Relaxed crystal structures

Ti4ZnGa11 (P4mm), relaxed in r2SCAN:
{"group": "P4mm", "cell": {"a": 3.834, "c": 16.656}, "sites": [["Ti", "1a", 0, 0, 0], ["Ti", "1a", 0, 0, 0.2365], ["Ti", "1b", 0.5, 0.5, 0.5007], ["Ti", "1b", 0.5, 0.5, 0.7344], ["Zn", "1a", 0, 0, 0.495], ["Ga", "1a", 0, 0, 0.7387], ["Ga", "1b", 0.5, 0.5, 0.2475], ["Ga", "1b", 0.5, 0.5, 0.9956], ["Ga", "2c", 0.5, 0, 0.1193], ["Ga", "2c", 0.5, 0, 0.3738], ["Ga", "2c", 0.5, 0, 0.6145], ["Ga", "2c", 0.5, 0, 0.867]]}

TiGa2 (I41/amd), relaxed in r2SCAN:
{"group": "I4_1/amd", "origin": 2, "cell": {"a": 3.904, "c": 24.231}, "sites": [["Ti", "8e", 0, 0.25, 0.299], ["Ga", "8e", 0, 0.25, 0.1245], ["Ga", "8e", 0, 0.25, 0.7865]]}

Ti2Ga3 (P4/m), relaxed in r2SCAN:
{"group": "P4/m", "cell": {"a": 6.238, "c": 3.979}, "sites": [["Ti", "4j", 0.1962, 0.3728, 0], ["Ga", "1a", 0, 0, 0], ["Ga", "1d", 0.5, 0.5, 0.5], ["Ga", "4k", 0.1042, 0.6826, 0.5]]}

Ti2Zn3 (P4/m), relaxed in r2SCAN:
{"group": "P4/m", "cell": {"a": 6.232, "c": 3.896}, "sites": [["Ti", "4j", 0.2044, 0.3921, 0], ["Zn", "1a", 0, 0, 0], ["Zn", "1d", 0.5, 0.5, 0.5], ["Zn", "4k", 0.0948, 0.6999, 0.5]]}
